Relaxed crystal structures

Nb2Ga7C (R-3m), relaxed in r2SCAN:
{"group": "R-3m", "cell": {"a": 3.165, "c": 56.795}, "sites": [["C", "3a", 0, 0, 0], ["Nb", "6c", 0, 0, 0.6879], ["Ga", "6c", 0, 0, 0.3929], ["Ga", "6c", 0, 0, 0.0959], ["Ga", "6c", 0, 0, 0.7979], ["Ga", "3b", 0, 0, 0.5]]}

Nb2Ga7C (R-3m), relaxed in PBEsol:
{"group": "R-3m", "cell": {"a": 3.13, "c": 57.36}, "sites": [["C", "3a", 0, 0, 0], ["Nb", "6c", 0, 0, 0.6877], ["Ga", "6c", 0, 0, 0.3921], ["Ga", "6c", 0, 0, 0.095], ["Ga", "6c", 0, 0, 0.7974], ["Ga", "3b", 0, 0, 0.5]]}

Ni6Ga2C (Fm-3m), relaxed in r2SCAN:
{"group": "Fm-3m", "cell": {"a": 7.26}, "sites": [["C", "4a", 0, 0, 0], ["Ga", "8c", 0.25, 0.25, 0.25], ["Ni", "24e", 0.2551, 0, 0]]}

Pd6Ga2C (Fm-3m), relaxed in PBEsol:
{"group": "Fm-3m", "cell": {"a": 7.927}, "sites": [["C", "4a", 0, 0, 0], ["Ga", "8c", 0.25, 0.25, 0.25], ["Pd", "24e", 0.2532, 0, 0]]}

Ti2Ga2C (P63/mmc), relaxed in PBEsol:
{"group": "P6_3/mmc", "cell": {"a": 3.043, "c": 18.126}, "sites": [["Ti", "4f", "1/3", "2/3", 0.0622], ["Ga", "4f", "1/3", "2/3", 0.6822], ["C", "2a", 0, 0, 0]]}
